Relaxed point defects in ZnAl10O16 (R3m)

Each is one defect in a periodic cell, named by the atoms that it adds and removes. Nearby atoms may have rearranged, and its site needn't be the most stable one. Unless it was free, the lattice is the bulk crystal's, which may come from another functional.

O in place of one Zn atom (Al30O49Zn2, charge -1, atomic moments summing to 0.9 μB), loosely relaxed in r2SCAN:
81
Lattice="-2.828 -1.6328 -9.0389 -8.484 -4.8983 0 -8.484 4.8983 0" pbc="T T T"
O -8.433 -4.866 -8.485
O -15.692 -2.535 -8.476
O -12.543 -2.502 -8.456
O -10.046 -2.522 -8.473
O -6.752 -2.501 -8.469
O -5.639 -0.011 -8.455
O -8.441 0.194 -8.454
O -14.02 0.313 -8.452
O -11.305 -4.64 -8.406
O -11.313 0.01 -8.418
O -9.676 2.331 -8.386
O -4.135 -2.348 -8.006
Al -9.888 -4.102 -7.355
Al -12.694 -4.084 -7.345
Al -16.983 -1.612 -7.349
Al -11.282 -1.611 -7.329
Al -15.535 0.825 -7.342
Al -9.882 0.847 -7.321
Al -7.038 0.837 -7.335
Al -5.682 -1.536 -7.225
Al -12.639 0.759 -7.161
O -8.448 -3.251 -6.483
O -15.528 -0.795 -6.481
O -9.844 -5.677 -6.407
O -14.117 -3.282 -6.447
O -12.703 -0.844 -6.381
O -9.893 -0.797 -6.44
O -7.076 -0.783 -6.403
O -11.292 -3.22 -6.301
O -5.631 -3.249 -6.279
O -4.269 -0.75 -6.33
O -11.242 1.556 -6.277
O -8.423 1.63 -6.293
Al -11.283 3.274 -5.888
Al -14.152 -1.654 -5.808
Al -8.498 -1.631 -5.811
Al -5.669 -3.257 -4.499
Al -11.35 -3.232 -4.535
Al -8.483 1.601 -4.526
O -14.168 -1.63 -3.95
O -8.498 -1.64 -3.954
O -2.846 -1.625 -3.995
O -7.073 -4.07 -3.896
O -9.94 -4.045 -3.935
O -11.336 -1.626 -3.861
O -5.685 -1.629 -3.883
O -12.754 0.808 -3.884
O -9.89 0.773 -3.908
O -7.081 0.809 -3.859
O -4.277 0.852 -3.904
O -8.488 3.233 -3.929
Al -4.306 -0.766 -3.057
Al -1.368 -0.77 -3.088
Al -11.309 1.563 -3.071
Al -8.516 -3.328 -2.996
Al -15.643 -0.788 -2.988
Al -12.708 -0.796 -2.974
Al -9.95 -0.799 -2.976
Al -7.053 -0.791 -2.969
Al -5.677 1.596 -2.977
O -8.528 -4.896 -2.09
O -11.331 0.01 -1.978
O -5.661 -0.001 -1.975
O -2.9 -0.119 -1.863
O -10.063 2.433 -1.902
O -12.848 -2.388 -1.775
O -9.817 -2.378 -1.786
O -7.194 -2.38 -1.793
O -4.184 -2.399 -1.798
O -14.158 -0.126 -1.792
O -8.499 -0.105 -1.767
O -6.985 2.506 -1.777
Al -11.314 -3.279 -1.232
Al -5.712 -3.287 -1.235
Al -8.517 1.68 -1.201
Al -2.875 -1.652 -0.728
Al -8.488 -1.662 -0.565
Al -14.186 -1.605 -0.557
O -9.613 3.925 -0.255
Zn -5.609 -0.003 0
Zn -11.295 0.063 -0.001

O in place of one Zn atom (Al30O49Zn2, charge -3, atomic moments summing to 0.9 μB), loosely relaxed in r2SCAN:
81
Lattice="-2.828 -1.6328 -9.0389 -8.484 -4.8983 0 -8.484 4.8983 0" pbc="T T T"
Zn -14.104 -1.624 -9.029
O -10.018 -2.53 -8.464
O -16.939 -0.012 -8.452
O -8.417 0.17 -8.464
O -11.284 -4.65 -8.393
O -15.67 -2.564 -8.448
O -12.512 -2.521 -8.438
O -11.261 -0.015 -8.446
O -5.613 0.007 -8.397
O -14.105 0.187 -8.432
O -9.651 2.311 -8.42
O -6.861 -2.604 -8.321
O -12.868 2.302 -8.253
Al -16.978 -1.645 -7.356
Al -9.876 0.834 -7.359
Al -12.681 -4.124 -7.328
Al -9.881 -4.123 -7.341
Al -11.262 -1.616 -7.326
Al -5.578 -1.646 -7.265
Al -15.534 0.783 -7.292
Al -12.659 0.825 -7.278
Al -7.005 0.786 -7.323
O -14.09 -3.285 -6.424
O -8.484 -3.316 -6.414
O -18.317 -0.814 -6.389
O -15.549 -0.843 -6.438
O -12.67 -0.811 -6.412
O -9.866 -0.802 -6.437
O -7.016 -0.826 -6.394
O -11.28 -3.236 -6.266
O -4.232 -0.789 -6.325
O -11.24 1.581 -6.336
O -8.433 1.603 -6.306
O -14.115 1.579 -6.224
Al -8.461 -1.661 -5.848
Al -14.108 -1.641 -5.838
Al -11.27 3.261 -5.835
Al -11.312 -3.271 -4.49
Al -14.086 1.635 -4.485
Al -8.505 1.617 -4.546
O -14.118 -1.62 -3.975
O -8.49 -1.644 -3.974
O -7.092 0.822 -3.955
O -9.893 -4.068 -3.871
O -11.302 -1.633 -3.873
O -5.671 -1.637 -3.875
O -2.806 -1.579 -3.88
O -15.506 0.836 -3.942
O -9.897 0.813 -3.871
O -4.266 0.831 -3.876
O -8.44 3.234 -3.926
O -12.686 0.831 -3.844
Al -7.103 -0.788 -3.055
Al -8.445 -3.353 -2.961
Al -15.541 -0.775 -3.038
Al -12.655 -0.792 -2.953
Al -9.941 -0.799 -2.96
Al -5.688 1.587 -2.988
Al -9.708 4.111 -2.97
Al -4.376 -0.776 -2.949
Al -11.283 1.616 -2.933
O -16.776 -0.004 -2.073
O -11.293 0.008 -1.956
O -5.926 0.022 -2.024
O -9.784 -2.354 -1.782
O -7.168 -2.389 -1.795
O -12.817 -2.308 -1.794
O -14.086 -0.107 -1.796
O -8.521 -0.121 -1.788
O -9.964 2.432 -1.764
O -12.615 2.504 -1.758
O -6.933 2.505 -1.805
O -1.946 -0.08 -1.47
O -3.844 0.121 -1.461
Al -11.265 -3.356 -1.177
Al -14.152 1.618 -1.208
Al -8.441 1.635 -1.208
Al -8.461 -1.674 -0.559
Al -14.129 -1.617 -0.57
Al -2.695 -1.532 -0.494
Zn -5.539 -0.026 -0.067

O in place of one Al atom (Al29O49Zn3, charge +1), loosely relaxed in r2SCAN:
81
Lattice="-2.828 -1.6328 -9.0389 -8.484 -4.8983 0 -8.484 4.8983 0" pbc="T T T"
O -11.321 -4.695 -8.457
O -10.074 -2.556 -8.459
O -6.86 -2.561 -8.492
O -15.734 -2.542 -8.451
O -12.552 -2.539 -8.454
O -11.332 0.01 -8.466
O -8.481 0.207 -8.46
O -9.733 2.345 -8.458
O -16.951 0.007 -8.448
O -5.651 -0.015 -8.449
O -4.425 -2.515 -8.346
O -14.175 0.178 -8.329
Al -12.732 -4.071 -7.325
Al -9.89 -4.093 -7.334
Al -16.984 -1.632 -7.322
Al -11.314 -1.612 -7.328
Al -12.703 0.798 -7.297
Al -9.919 0.809 -7.329
Al -7.061 0.816 -7.331
Al -5.62 -1.561 -7.204
Al -15.594 0.749 -7.208
O -8.477 -3.249 -6.465
O -7.083 -0.829 -6.467
O -11.331 1.649 -6.454
O -9.874 -5.697 -6.436
O -14.14 -3.297 -6.433
O -15.57 -0.848 -6.402
O -12.738 -0.81 -6.437
O -9.928 -0.8 -6.443
O -4.22 -0.787 -6.405
O -11.305 -3.257 -6.302
O -5.683 -3.247 -6.284
O -8.495 1.625 -6.309
Al -14.138 -1.669 -5.791
Al -8.513 -1.615 -5.807
Al -11.279 3.282 -5.777
Al -11.311 -3.277 -4.509
Al -5.644 -3.256 -4.483
Al -8.497 1.642 -4.512
O -14.129 -1.629 -3.954
O -8.49 -1.64 -3.965
O -9.906 -4.101 -3.864
O -7.063 -4.074 -3.883
O -11.316 -1.646 -3.882
O -5.66 -1.615 -3.897
O -2.827 -1.627 -3.949
O -12.711 0.836 -3.863
O -9.908 0.8 -3.919
O -7.08 0.823 -3.891
O -4.248 0.817 -3.888
O -8.467 3.282 -3.915
Al -8.487 -3.324 -2.995
Al -15.601 -0.793 -3.011
Al -12.673 -0.781 -2.995
Al -9.944 -0.783 -3.016
Al -7.033 -0.785 -3.009
Al -4.269 -0.8 -2.976
Al -5.662 1.586 -3.005
Al -11.267 1.616 -2.929
Al -9.853 4.053 -2.932
O -16.959 -0.002 -1.963
O -11.302 -0.003 -1.963
O -5.655 0.002 -1.983
O -4.226 -2.414 -1.863
O -2.842 -0.02 -1.868
O -9.923 2.468 -1.886
O -12.833 -2.369 -1.779
O -9.79 -2.375 -1.784
O -7.189 -2.391 -1.785
O -14.148 -0.125 -1.782
O -8.472 -0.129 -1.79
O -6.951 2.505 -1.788
Al -8.495 1.64 -1.256
Al -5.687 -3.28 -1.225
Al -11.313 -3.219 -1.226
Al -14.145 -1.625 -0.604
Al -8.492 -1.629 -0.606
O -3.05 -1.481 -0.338
Zn -5.756 0.059 -0.075
Zn -8.484 -4.895 -0.029
Zn -11.316 0.002 -0.03

O in place of one Al atom (Al29O49Zn3, charge -1), loosely relaxed in r2SCAN:
81
Lattice="-2.828 -1.6328 -9.0389 -8.484 -4.8983 0 -8.484 4.8983 0" pbc="T T T"
O -6.859 -2.544 -8.454
O -17.012 -0.04 -8.538
O -14.113 0.224 -8.454
O -11.344 -4.677 -8.445
O -15.745 -2.578 -8.441
O -10.101 -2.556 -8.444
O -12.586 -2.533 -8.434
O -11.304 -0.012 -8.442
O -5.66 0.008 -8.441
O -8.483 0.157 -8.433
O -9.72 2.305 -8.444
O -12.874 2.361 -8.44
Al -12.764 -4.082 -7.312
Al -9.948 -4.079 -7.307
Al -16.987 -1.682 -7.307
Al -11.334 -1.612 -7.315
Al -5.635 -1.617 -7.318
Al -15.497 0.844 -7.331
Al -12.698 0.822 -7.318
Al -9.914 0.778 -7.312
Al -7.06 0.782 -7.312
O -8.482 -3.31 -6.503
O -18.363 -0.808 -6.469
O -15.587 -0.798 -6.501
O -14.161 -3.278 -6.419
O -12.726 -0.8 -6.428
O -9.917 -0.835 -6.422
O -7.052 -0.831 -6.427
O -4.248 -0.8 -6.429
O -11.299 1.613 -6.428
O -11.328 -3.262 -6.281
O -14.125 1.638 -6.269
O -8.486 1.611 -6.281
Al -8.481 -1.661 -5.835
Al -14.159 -1.621 -5.831
Al -11.302 3.267 -5.833
Al -11.309 -3.265 -4.489
Al -8.48 1.631 -4.49
Al -14.119 1.643 -4.449
O -14.135 -1.653 -3.981
O -8.499 -1.619 -3.987
O -11.233 3.309 -4.022
O -9.866 -4.052 -3.903
O -11.319 -1.632 -3.877
O -5.644 -1.614 -3.895
O -15.543 0.82 -3.887
O -12.704 0.814 -3.894
O -9.901 0.841 -3.87
O -7.07 0.807 -3.876
O -4.221 0.798 -3.869
O -8.441 3.274 -3.904
Al -8.462 -3.298 -2.99
Al -15.574 -0.784 -2.991
Al -12.678 -0.769 -2.99
Al -9.947 -0.771 -2.997
Al -7.003 -0.803 -2.989
Al -4.253 -0.832 -2.968
Al -11.328 1.626 -2.97
Al -5.64 1.564 -2.996
Al -9.823 4.123 -3.01
O -16.939 0.015 -1.988
O -11.308 0.009 -1.972
O -5.644 -0.004 -1.973
O -12.374 2.648 -1.894
O -12.82 -2.436 -1.773
O -9.84 -2.347 -1.777
O -7.355 -2.274 -1.832
O -14.129 -0.331 -1.821
O -8.519 -0.088 -1.775
O -2.729 -0.05 -1.778
O -6.951 2.448 -1.778
O -9.892 2.557 -1.778
Al -11.301 -3.254 -1.214
Al -8.466 1.635 -1.215
O -14.573 1.369 -0.866
Al -14.138 -1.697 -0.585
Al -8.534 -1.604 -0.589
Al -11.272 3.287 -0.631
Zn -5.651 -0.068 -0.028
Zn -16.928 0.02 -0.03
Zn -11.366 0.032 -0.026

O in place of one Al atom (Al29O49Zn3, charge -3), loosely relaxed in r2SCAN:
81
Lattice="-2.828 -1.6328 -9.0389 -8.484 -4.8983 0 -8.484 4.8983 0" pbc="T T T"
Zn -11.329 -6.51 -9.026
Zn -8.525 -1.62 -9.009
O -12.557 -2.555 -8.452
O -11.334 0.051 -8.491
O -8.47 0.237 -8.467
O -11.307 -4.696 -8.403
O -10.087 -2.572 -8.431
O -15.714 -2.53 -8.427
O -6.917 -2.53 -8.412
O -4.452 -2.52 -8.423
O -16.956 -0.001 -8.423
O -5.675 0.007 -8.411
O -14.167 0.237 -8.426
O -9.71 2.374 -8.443
Al -11.322 -1.602 -7.352
Al -12.732 -4.088 -7.297
Al -9.9 -4.084 -7.307
Al -7.11 -4.056 -7.271
Al -16.95 -1.599 -7.298
Al -5.709 -1.593 -7.262
Al -12.727 0.839 -7.333
Al -9.922 0.845 -7.337
Al -7.062 0.815 -7.293
O -12.743 -0.78 -6.51
O -9.923 -0.764 -6.55
O -11.334 1.65 -6.464
O -14.131 -3.262 -6.403
O -8.528 -3.261 -6.407
O -18.37 -0.816 -6.407
O -15.556 -0.791 -6.395
O -7.136 -0.792 -6.407
O -4.266 -0.809 -6.392
O -11.318 -3.282 -6.302
O -5.686 -3.234 -6.257
O -8.456 1.663 -6.312
Al -14.108 -1.608 -5.783
Al -11.311 3.26 -5.761
Al -8.631 -1.609 -5.676
Al -11.205 -3.263 -4.504
Al -5.712 -3.194 -4.457
Al -8.448 1.646 -4.513
O -11.792 -1.582 -4.256
O -10.265 -1.722 -4.196
O -8.1 -1.804 -3.997
O -9.916 1.012 -4.044
O -9.869 -4.195 -3.855
O -14.154 -1.62 -3.924
O -2.824 -1.609 -3.914
O -12.772 0.887 -3.859
O -7.021 0.853 -3.876
O -8.419 3.265 -3.856
O -5.582 -1.581 -3.828
O -15.525 0.779 -3.822
O -4.153 0.829 -3.835
Al -8.513 -3.284 -2.977
Al -15.576 -0.79 -2.955
Al -7.042 -0.761 -2.963
Al -11.221 1.488 -3.034
Al -5.597 1.592 -2.992
Al -9.813 4.049 -2.965
Al -4.241 -0.78 -2.943
Al -12.661 -0.703 -2.938
O -16.939 -0.051 -1.932
O -5.597 0.045 -1.941
O -11.426 0.08 -1.927
O -12.777 -2.363 -1.769
O -9.982 2.517 -1.755
O -6.922 2.526 -1.763
O -9.716 -2.602 -1.653
O -7.123 -2.407 -1.709
O -4.147 -2.337 -1.719
O -14.141 -0.114 -1.737
O -8.276 -0.086 -1.68
O -2.82 -0.129 -1.727
Al -8.453 1.61 -1.258
Al -11.269 -3.273 -1.193
Al -14.109 1.646 -1.202
Al -14.112 -1.612 -0.578
Al -8.508 -1.622 -0.639
Al -2.848 -1.622 -0.568
Zn -11.291 0.026 -0.038

O in place of one Al atom (Al29O49Zn3, charge -5), loosely relaxed in r2SCAN:
81
Lattice="-2.828 -1.6328 -9.0389 -8.484 -4.8983 0 -8.484 4.8983 0" pbc="T T T"
O -11.339 -0.034 -8.478
O -14.169 0.185 -8.467
O -8.497 0.179 -8.451
O -12.96 2.309 -8.504
O -11.319 -4.743 -8.389
O -15.719 -2.571 -8.415
O -12.561 -2.606 -8.409
O -10.086 -2.629 -8.368
O -6.929 -2.577 -8.386
O -16.963 -0.046 -8.415
O -5.69 -0.014 -8.405
O -9.722 2.332 -8.449
Al -12.748 0.773 -7.379
Al -12.74 -4.162 -7.274
Al -9.905 -4.144 -7.279
Al -11.327 -1.677 -7.291
Al -5.682 -1.656 -7.307
Al -16.967 -1.646 -7.294
Al -15.586 0.79 -7.292
Al -9.937 0.782 -7.337
Al -7.061 0.776 -7.292
O -11.381 1.588 -6.571
O -4.255 -0.907 -6.452
O -12.745 -0.838 -6.464
O -9.928 -0.837 -6.452
O -14.137 -3.304 -6.399
O -8.507 -3.32 -6.412
O -18.364 -0.852 -6.423
O -15.546 -0.838 -6.414
O -7.097 -0.838 -6.417
O -11.335 -3.345 -6.255
O -14.149 1.603 -6.266
O -8.463 1.592 -6.338
Al -14.128 -1.662 -5.738
Al -8.527 -1.667 -5.724
Al -11.273 3.159 -5.677
Al -8.543 1.618 -4.523
O -10.247 2.218 -4.495
Al -11.331 -3.361 -4.433
Al -5.599 -3.225 -4.436
O -8.251 -1.913 -4.023
O -11.439 -1.72 -3.999
O -3.082 -1.027 -4.043
O -9.845 -4.133 -3.882
O -14.112 -1.583 -3.895
O -12.611 0.809 -3.934
O -6.996 0.921 -3.946
O -8.238 3.276 -3.912
O -5.716 -1.597 -3.824
O -15.438 0.789 -3.799
O -4.35 0.95 -3.796
O -9.313 0.261 -3.749
Al -10.835 0.985 -3.324
Al -9.857 3.877 -3.339
Al -7.286 -0.673 -3.093
Al -12.568 -0.858 -2.993
Al -8.51 -3.335 -2.934
Al -15.538 -0.758 -2.922
Al -4.393 -0.721 -2.922
Al -5.706 1.63 -2.94
O -16.962 -0.081 -1.973
O -11.414 0.031 -1.926
O -5.739 0.069 -1.941
O -9.99 2.459 -1.863
O -7.213 -2.495 -1.676
O -12.824 -2.363 -1.701
O -4.307 -2.255 -1.674
O -14.146 -0.121 -1.707
O -2.984 -0.086 -1.662
O -6.951 2.52 -1.737
O -9.753 -2.604 -1.631
O -8.258 -0.118 -1.553
Al -8.483 1.592 -1.254
Al -11.309 -3.284 -1.2
Al -5.673 -3.261 -1.203
Al -2.895 -1.653 -0.669
Al -8.513 -1.673 -0.605
Al -14.121 -1.629 -0.563
Zn -5.709 -0.057 -0.017
Zn -11.29 -0.033 -0.049
Zn -0.042 -0.022 -0.031

O in place of one Al atom (Al29O49Zn3, charge -2, atomic moments summing to 0.9 μB), loosely relaxed in r2SCAN:
81
Lattice="-2.828 -1.6328 -9.0389 -8.484 -4.8983 0 -8.484 4.8983 0" pbc="T T T"
O -12.568 -2.539 -8.451
O -11.308 -0.002 -8.454
O -5.653 0 -8.454
O -8.48 0.177 -8.451
O -11.322 -4.673 -8.438
O -15.743 -2.565 -8.446
O -10.09 -2.559 -8.445
O -6.863 -2.547 -8.446
O -14.119 0.224 -8.446
O -9.705 2.323 -8.438
O -12.87 2.363 -8.449
O -16.966 -0.001 -8.29
Al -12.75 -4.088 -7.334
Al -9.92 -4.076 -7.274
Al -16.972 -1.659 -7.274
Al -11.325 -1.61 -7.337
Al -5.635 -1.614 -7.324
Al -15.514 0.837 -7.296
Al -12.697 0.82 -7.325
Al -9.912 0.794 -7.334
Al -7.055 0.789 -7.337
O -14.146 -3.292 -6.445
O -8.478 -3.276 -6.439
O -18.375 -0.815 -6.417
O -15.557 -0.81 -6.439
O -12.715 -0.806 -6.442
O -9.922 -0.813 -6.445
O -7.053 -0.816 -6.442
O -4.248 -0.801 -6.435
O -11.299 1.615 -6.435
O -11.325 -3.257 -6.283
O -14.119 1.642 -6.277
O -8.48 1.613 -6.283
Al -14.132 -1.648 -5.836
Al -8.49 -1.622 -5.836
Al -11.316 3.26 -5.822
Al -11.313 -3.265 -4.487
Al -14.127 1.637 -4.452
Al -8.481 1.627 -4.487
O -14.131 -1.711 -4.023
O -8.545 -1.591 -4.023
O -11.242 3.303 -4.015
O -9.872 -4.049 -3.893
O -11.339 -1.631 -3.881
O -5.649 -1.616 -3.919
O -15.557 0.811 -3.925
O -12.705 0.809 -3.919
O -9.914 0.846 -3.878
O -7.08 0.788 -3.881
O -4.222 0.783 -3.878
O -8.44 3.267 -3.893
Al -8.447 -3.282 -2.997
Al -15.547 -0.781 -2.998
Al -12.713 -0.778 -2.993
Al -9.963 -0.772 -2.995
Al -7.027 -0.829 -2.993
Al -4.269 -0.84 -2.976
Al -5.648 1.55 -2.995
Al -11.344 1.617 -2.976
Al -9.819 4.125 -3.005
O -16.936 0.015 -1.995
O -11.327 0.008 -1.978
O -5.654 -0.022 -1.978
O -7.404 -2.245 -1.914
O -14.127 -0.396 -1.914
O -12.377 2.648 -1.902
O -12.818 -2.488 -1.774
O -9.874 -2.345 -1.777
O -8.561 -0.065 -1.774
O -2.732 -0.065 -1.779
O -6.966 2.413 -1.777
O -9.904 2.56 -1.779
Al -11.305 -3.268 -1.223
Al -8.48 1.636 -1.223
Al -14.136 -1.662 -0.628
Al -8.505 -1.619 -0.628
O -14.47 1.436 -0.632
Al -11.281 3.281 -0.63
Zn -5.649 -0.058 -0.032
Zn -16.898 0.037 -0.048
Zn -11.356 0.031 -0.032

O in place of one Al atom (Al29O49Zn3, charge -4, atomic moments summing to 0.9 μB), loosely relaxed in r2SCAN:
81
Lattice="-2.828 -1.6328 -9.0389 -8.484 -4.8983 0 -8.484 4.8983 0" pbc="T T T"
Zn -8.523 -1.679 -9.03
O -11.333 -0.054 -8.487
O -14.167 0.18 -8.462
O -12.949 2.303 -8.515
O -9.712 2.326 -8.453
O -11.296 -4.738 -8.41
O -15.721 -2.586 -8.411
O -12.548 -2.606 -8.411
O -10.079 -2.617 -8.392
O -6.91 -2.576 -8.417
O -16.946 -0.04 -8.432
O -5.672 -0.023 -8.421
O -8.49 0.176 -8.446
Al -12.74 0.762 -7.386
Al -12.724 -4.163 -7.288
Al -9.891 -4.142 -7.291
Al -16.956 -1.654 -7.299
Al -11.315 -1.677 -7.288
Al -5.663 -1.658 -7.314
Al -15.579 0.785 -7.296
Al -9.93 0.773 -7.34
Al -7.055 0.772 -7.287
O -11.376 1.594 -6.612
O -4.234 -0.907 -6.454
O -12.737 -0.839 -6.467
O -9.914 -0.843 -6.455
O -14.127 -3.316 -6.4
O -8.493 -3.312 -6.417
O -18.347 -0.86 -6.433
O -15.543 -0.844 -6.412
O -7.073 -0.843 -6.425
O -11.321 -3.348 -6.272
O -14.145 1.597 -6.277
O -8.466 1.591 -6.312
Al -14.118 -1.67 -5.752
Al -8.506 -1.658 -5.733
Al -11.253 3.152 -5.714
Al -11.351 -3.351 -4.463
Al -14.104 1.644 -4.459
Al -8.577 1.637 -4.498
O -10.36 2.064 -4.507
O -8.251 -1.788 -4.002
O -11.502 -1.733 -4.014
O -2.948 -1.041 -4.047
O -9.843 -4.026 -3.873
O -14.166 -1.609 -3.906
O -5.651 -1.623 -3.85
O -12.677 0.798 -3.875
O -7.084 0.876 -3.871
O -8.373 3.287 -3.855
O -9.562 0.304 -3.843
O -15.491 0.81 -3.815
O -4.359 0.89 -3.831
Al -10.986 1.131 -3.131
Al -9.859 4.1 -3.112
Al -12.589 -0.867 -2.994
Al -7.12 -0.761 -3.006
Al -4.331 -0.749 -2.961
Al -5.711 1.608 -2.953
Al -8.504 -3.254 -2.948
Al -15.572 -0.759 -2.942
O -16.984 -0.046 -1.963
O -11.464 -0.004 -1.871
O -5.685 0.028 -1.941
O -10.014 2.41 -1.855
O -12.835 -2.401 -1.717
O -7.162 -2.438 -1.714
O -4.241 -2.282 -1.719
O -14.178 -0.132 -1.721
O -2.856 -0.108 -1.724
O -6.957 2.511 -1.738
O -9.733 -2.574 -1.636
O -8.286 -0.121 -1.635
Al -11.284 -3.27 -1.211
Al -14.125 1.626 -1.218
Al -8.466 1.578 -1.248
Al -8.506 -1.654 -0.61
Al -14.123 -1.64 -0.569
Al -11.365 3.231 -0.648
Zn -11.289 -0.047 0
Zn -8.508 4.874 -0.002

Zn in place of one O atom (Al30O47Zn4, charge +2), loosely relaxed in r2SCAN:
81
Lattice="-2.828 -1.6328 -9.0389 -8.484 -4.8983 0 -8.484 4.8983 0" pbc="T T T"
Zn -14.186 -1.632 -9.034
O -12.589 -2.571 -8.486
O -11.295 -0.003 -8.454
O -9.729 2.4 -8.493
O -8.486 -4.88 -8.445
O -11.312 -4.678 -8.431
O -15.751 -2.559 -8.44
O -6.889 -2.552 -8.44
O -10.082 -2.512 -8.423
O -5.672 -0.009 -8.446
O -14.13 0.198 -8.443
O -8.522 0.199 -8.436
O -12.89 2.346 -8.446
Al -11.402 -1.67 -7.458
Al -9.909 0.92 -7.465
Al -12.746 0.832 -7.36
Al -12.762 -4.111 -7.312
Al -9.889 -4.09 -7.298
Al -7.093 -4.076 -7.307
Al -16.962 -1.585 -7.317
Al -5.671 -1.612 -7.306
Al -7.061 0.815 -7.309
O -9.89 -5.71 -6.421
O -14.143 -3.271 -6.427
O -8.504 -3.261 -6.419
O -15.556 -0.797 -6.425
O -12.663 -0.791 -6.4
O -7.087 -0.798 -6.423
O -4.259 -0.824 -6.42
O -11.299 1.568 -6.398
O -11.333 -3.239 -6.305
O -14.129 1.63 -6.296
O -8.517 1.638 -6.31
Al -14.15 -1.635 -5.803
Al -8.479 -1.635 -5.779
Al -2.829 -1.621 -5.801
Zn -10.764 -0.31 -5.41
Al -11.308 -3.289 -4.521
Al -14.121 1.627 -4.513
Al -8.46 1.639 -4.526
O -14.122 -1.63 -3.952
O -9.899 -4.074 -3.878
O -5.637 -1.652 -3.867
O -11.287 -1.599 -3.909
O -8.48 -1.635 -3.913
O -15.527 0.814 -3.875
O -12.676 0.792 -3.918
O -9.913 0.777 -3.907
O -7.081 0.813 -3.867
O -4.229 0.827 -3.871
O -8.484 3.246 -3.871
O -11.305 3.252 -3.95
Al -8.466 -3.331 -3.005
Al -15.596 -0.794 -3.002
Al -7.002 -0.802 -2.995
Al -4.277 -0.787 -2.995
Al -1.367 -0.788 -3
Al -5.653 1.579 -2.999
Al -12.703 -0.786 -2.948
Al -9.9 -0.819 -2.852
Al -11.324 1.603 -2.94
O -16.963 -0.003 -1.98
O -11.307 -0.003 -1.962
O -5.647 0.002 -1.971
O -12.813 -2.379 -1.783
O -9.799 -2.397 -1.769
O -7.174 -2.385 -1.764
O -14.117 -0.111 -1.787
O -8.487 -0.119 -1.762
O -2.822 -0.135 -1.777
O -12.613 2.495 -1.776
O -9.999 2.489 -1.786
O -6.947 2.517 -1.781
Al -11.316 -3.287 -1.211
Al -5.658 -3.259 -1.212
Al -8.465 1.644 -1.249
Al -8.47 -1.657 -0.584
Al -14.128 -1.619 -0.604
Al -2.828 -1.63 -0.582
Zn -8.51 -4.856 -0.026
Zn -5.637 -0.008 -0.014

Zn in place of one O atom (Al30O47Zn4, charge +4), loosely relaxed in r2SCAN:
81
Lattice="-2.828 -1.6328 -9.0389 -8.484 -4.8983 0 -8.484 4.8983 0" pbc="T T T"
O -9.719 2.455 -8.555
O -8.465 -4.874 -8.466
O -15.761 -2.579 -8.451
O -12.636 -2.611 -8.549
O -6.86 -2.566 -8.46
O -5.666 -0.029 -8.477
O -14.106 0.186 -8.483
O -12.86 2.336 -8.481
O -11.297 -4.669 -8.437
O -10.089 -2.484 -8.414
O -11.255 -0.026 -8.422
O -8.552 0.189 -8.425
Al -11.5 -1.727 -7.557
Al -9.909 1.032 -7.555
Al -5.619 -1.609 -7.376
Al -15.552 0.781 -7.376
Al -12.745 0.833 -7.437
Al -12.765 -4.133 -7.339
Al -9.874 -4.076 -7.312
Al -16.947 -1.572 -7.34
Al -7.065 0.793 -7.331
O -14.139 -3.292 -6.452
O -15.526 -0.815 -6.458
O -8.459 -3.294 -6.441
O -18.353 -0.806 -6.44
O -12.629 -0.798 -6.433
O -7.031 -0.815 -6.444
O -4.232 -0.835 -6.448
O -11.276 1.545 -6.431
O -11.311 -3.177 -6.334
O -14.119 1.628 -6.301
O -8.555 1.587 -6.338
Al -14.154 -1.672 -5.813
Al -2.801 -1.599 -5.812
Al -7.905 -1.961 -5.547
Zn -11.329 0.012 -5.156
Al -11.288 -3.285 -4.55
Al -8.449 1.616 -4.552
Al -14.073 1.605 -4.505
O -14.1 -1.623 -3.973
O -11.267 -1.585 -3.956
O -9.911 0.751 -3.952
O -11.296 3.227 -3.97
O -9.88 -4.072 -3.91
O -7.052 -4.042 -3.928
O -5.673 -1.658 -3.912
O -8.454 -1.643 -3.905
O -12.648 0.778 -3.908
O -7.074 0.797 -3.874
O -4.213 0.826 -3.902
O -8.469 3.231 -3.908
Al -8.476 -3.346 -2.972
Al -15.588 -0.797 -3.046
Al -4.267 -0.788 -3.031
Al -5.641 1.567 -3.024
Al -9.832 4.108 -3.043
Al -12.695 -0.829 -2.896
Al -9.882 -0.83 -2.889
Al -6.987 -0.787 -2.94
Al -11.277 1.617 -2.886
O -16.941 -0.02 -2.014
O -11.286 -0.017 -1.981
O -5.616 -0.006 -1.977
O -12.796 -2.388 -1.797
O -9.783 -2.414 -1.805
O -7.163 -2.389 -1.766
O -14.102 -0.108 -1.822
O -8.474 -0.128 -1.773
O -2.797 -0.149 -1.814
O -12.603 2.488 -1.806
O -9.97 2.473 -1.797
O -6.927 2.51 -1.799
Al -8.432 1.634 -1.268
Al -11.3 -3.306 -1.24
Al -14.131 1.636 -1.225
Al -8.466 -1.674 -0.607
Al -14.121 -1.625 -0.635
Al -2.816 -1.62 -0.622
Zn -8.51 -4.823 -0.079
Zn -11.392 -0.015 -0.026
Zn -5.617 -0.02 -0.008
